Relaxed structures: I-42m Cu2CdSnTe4(001) on Fd-3m MgRh2O4(100)

1 cell of Cu2CdSnTe4(001) on 1 of MgRh2O4(100), with [100] along [011]; the film is strained by −3.0% and −3.0% in the plane and +4.0% along its normal. The learned potential PET-MAD placed the film on the substrate, for up to three pairs of terminations. DFT then relaxed up to 6 Å on each side of the interface, with the rest of the substrate held and the rest of the film rigid, and the same atoms of each slab alone.

The interface (4 Cd, 8 Cu, 11 Mg, 44 O, 22 Rh, 4 Sn and 16 Te atoms), relaxed in r2SCAN+rVV10:
109
Lattice="6.029 0 0 0 6.029 0 0 0 61.44" pbc="T T F"
O 4.646 0.403 6.703
Rh 3.31 1.569 7.118
O 1.822 2.651 7.213
Mg 5.857 5.991 8.096
O 3.011 1.567 9.11
Rh 4.463 2.939 9.123
Rh 1.51 2.958 9.085
O 5.999 4.333 9.138
O 6.012 1.563 9.203
O 2.999 4.285 9.181
Mg 2.999 5.911 10.205
Rh 6.028 1.499 11.238
O 1.368 3.013 11.186
O 4.668 3.011 11.174
Rh 6.025 4.514 11.224
O 1.373 6.025 11.321
O 4.634 6.024 11.318
Mg 3.006 3.018 12.289
O 0 1.392 13.281
O 0 4.637 13.281
Rh 1.507 0 13.363
Rh 4.522 0 13.363
O 3.015 1.392 13.444
O 3.015 4.637 13.444
Mg 0 3.015 14.429
O 1.623 0 15.413
O 4.407 0 15.413
Rh 3.015 1.507 15.494
Rh 3.015 4.522 15.494
O 1.623 3.015 15.576
O 4.407 3.015 15.576
Mg 0 0 16.56
O 3.015 1.623 17.544
O 3.015 4.407 17.544
Rh 1.507 3.015 17.626
Rh 4.522 3.015 17.626
O 0 1.623 17.707
O 0 4.407 17.707
Mg 3.015 0 18.692
O 1.392 3.015 19.676
O 4.637 3.015 19.676
O 1.392 0 19.839
O 4.637 0 19.839
Rh 0 1.507 19.758
Rh 0 4.522 19.758
Mg 3.015 3.015 20.823
O 0 1.392 21.808
O 0 4.637 21.808
Rh 1.507 0 21.889
Rh 4.522 0 21.889
O 3.015 1.392 21.971
O 3.015 4.637 21.971
Mg 0 3.015 22.955
O 1.623 0 23.939
O 4.407 0 23.939
Rh 3.015 1.507 24.021
Rh 3.015 4.522 24.021
O 1.623 3.015 24.102
O 4.407 3.015 24.102
Mg 6.027 6.022 25.094
O 3.014 1.637 26.055
O 3.02 4.388 26.061
O 0.001 1.653 26.192
Rh 1.51 3.015 26.154
Rh 4.528 3.009 26.157
O 0.011 4.379 26.215
Mg 3.014 0.004 27.157
O 4.67 0.049 28.192
O 1.397 3.049 28.212
O 4.655 3.021 28.217
Rh 0.06 1.487 28.306
Rh 6.009 4.556 28.274
O 1.396 6.003 28.274
Mg 3.025 2.906 29.314
Cu 4.279 0.061 30.164
O 5.783 4.967 30.234
O 2.912 1.311 30.328
Rh 1.158 0.324 30.381
Te 2.792 4.588 31.818
Te 5.814 1.783 31.981
Cd 4.548 5.932 33.595
Sn 1.546 2.938 33.763
Te 3.053 1.401 35.523
Te 6.017 4.468 35.499
Cu 4.508 2.961 36.904
Cu 1.494 5.975 36.898
Te 6.016 1.447 38.301
Te 3.012 4.483 38.303
Cd 1.498 2.966 40.112
Sn 4.513 5.982 40.112
Te 3.007 1.448 41.921
Te 6.006 4.476 41.921
Cu 4.509 2.96 43.321
Cu 1.493 5.975 43.327
Te 6.026 1.469 44.726
Te 3.002 4.461 44.724
Sn 1.498 2.967 46.535
Cd 4.512 5.98 46.534
Te 2.991 1.462 48.344
Te 6.022 4.462 48.344
Cu 4.508 2.961 49.749
Cu 1.494 5.975 49.744
Te 6.02 1.469 51.139
Te 3 4.455 51.141
Sn 4.507 5.983 52.921
Cd 1.493 2.965 53.016
Cu 4.488 2.961 54.746
Te 2.842 1.204 54.757
Te 0.119 4.707 54.758

The strained slab of I-42m Cu2CdSnTe4(001) alone (4 Cd, 8 Cu, 4 Sn and 16 Te atoms), relaxed in r2SCAN+rVV10:
32
Lattice="6.029 0 0 0 6.029 0 0 0 36" pbc="T T F"
Te 5.889 1.666 6.569
Te 3.16 4.207 6.568
Cu 1.505 5.947 6.58
Cd 4.532 5.945 8.321
Sn 1.516 2.931 8.421
Te 3.029 1.406 10.189
Te 0.005 4.456 10.189
Cu 4.53 2.931 11.581
Cu 1.516 5.945 11.575
Te 0.009 1.417 12.978
Te 3.034 4.453 12.98
Cd 1.52 2.936 14.788
Sn 4.535 5.952 14.789
Te 3.03 1.418 16.598
Te 6.028 4.446 16.598
Cu 4.531 2.931 17.998
Cu 1.516 5.946 18.004
Te 0.02 1.439 19.402
Te 3.024 4.432 19.4
Sn 1.52 2.938 21.212
Cd 4.535 5.951 21.211
Te 3.014 1.432 23.021
Te 0.015 4.432 23.021
Cu 4.53 2.931 24.426
Cu 1.516 5.945 24.421
Te 0.013 1.44 25.816
Te 3.023 4.425 25.818
Sn 4.53 5.953 27.598
Cd 1.516 2.935 27.693
Te 2.865 1.175 29.434
Cu 4.511 2.931 29.423
Te 0.141 4.677 29.435

The interface (4 Cd, 8 Cu, 11 Mg, 44 O, 22 Rh, 4 Sn and 16 Te atoms), relaxed in r2SCAN+rVV10:
109
Lattice="6.029 0 0 0 6.029 0 0 0 61.44" pbc="T T F"
O 1.213 0.339 6.723
Rh 2.657 1.122 7.434
O 4.456 1.802 7.389
Mg 5.794 0.157 8.007
Rh 4.557 2.853 9.136
O 3.095 4.239 9.126
O 0.013 4.351 9.134
Rh 1.586 2.942 9.184
O 0.091 1.558 9.34
O 3.018 1.564 9.329
Mg 2.998 5.821 10.255
O 1.377 3.05 11.222
O 4.663 3.058 11.206
Rh 0.015 1.52 11.323
Rh 0.003 4.541 11.255
O 1.392 0.005 11.397
O 4.65 0.009 11.378
Mg 3.034 3.009 12.347
O 0 1.392 13.348
O 0 4.637 13.348
Rh 1.507 0 13.43
Rh 4.522 0 13.43
O 3.015 1.392 13.511
O 3.015 4.637 13.511
Mg 0 3.015 14.495
O 1.623 0 15.48
O 4.407 0 15.48
Rh 3.015 1.507 15.561
O 1.623 3.015 15.643
O 4.407 3.015 15.643
Rh 3.015 4.522 15.561
Mg 0 0 16.627
O 3.015 1.623 17.611
O 3.015 4.407 17.611
Rh 1.507 3.015 17.693
Rh 4.522 3.015 17.693
O 0 1.623 17.774
O 0 4.407 17.774
Mg 3.015 0 18.759
O 1.392 3.015 19.743
O 4.637 3.015 19.743
Rh 0 1.507 19.824
Rh 0 4.522 19.824
O 1.392 0 19.906
O 4.637 0 19.906
Mg 3.015 3.015 20.89
O 0 1.392 21.875
O 0 4.637 21.875
Rh 1.507 0 21.956
Rh 4.522 0 21.956
O 3.015 1.392 22.037
O 3.015 4.637 22.037
Mg 0 3.015 23.022
O 1.623 0 24.006
O 4.407 0 24.006
Rh 3.015 1.507 24.087
Rh 3.015 4.522 24.087
O 1.623 3.015 24.169
O 4.407 3.015 24.169
Mg 6.027 6.024 25.158
O 3.014 1.63 26.135
O 3.018 4.395 26.13
Rh 1.512 3.02 26.218
Rh 4.527 3.015 26.233
O 0.003 1.645 26.306
O 6.022 4.378 26.287
Mg 3.081 6.022 27.241
O 1.43 3.029 28.25
O 4.698 0.023 28.324
O 4.693 3.026 28.292
O 1.401 0.016 28.36
Rh 0.063 1.506 28.354
Rh 0.057 4.58 28.38
Mg 3.029 2.995 29.4
Rh 1.275 0.059 30.327
Cu 4.711 0.359 30.263
O 2.742 4.649 30.4
O 3.1 1.488 30.704
Te 0.22 1.912 31.656
Te 3.496 4.74 32.299
Sn 3.602 1.927 32.697
Cd 0.884 5.525 33.335
Te 5.067 4.287 34.967
Te 2.18 1.382 35.111
Cu 0.772 2.991 36.417
Cu 3.788 6.006 36.411
Te 5.306 1.469 37.816
Te 2.281 4.505 37.814
Cd 3.791 2.986 39.624
Sn 0.777 5.999 39.625
Te 2.271 1.476 41.434
Te 5.301 4.504 41.434
Cu 0.773 2.992 42.834
Cu 3.787 6.006 42.84
Te 5.295 1.491 44.237
Te 2.291 4.483 44.239
Sn 3.792 2.985 46.048
Cd 0.777 6.001 46.047
Te 2.287 1.49 47.857
Te 5.285 4.49 47.857
Cu 0.772 2.991 49.262
Cu 3.788 6.006 49.257
Te 5.294 1.497 50.654
Te 2.285 4.483 50.652
Sn 0.772 5.998 52.434
Cd 3.787 2.987 52.529
Te 2.413 1.245 54.271
Cu 0.753 2.991 54.259
Te 5.136 4.748 54.27
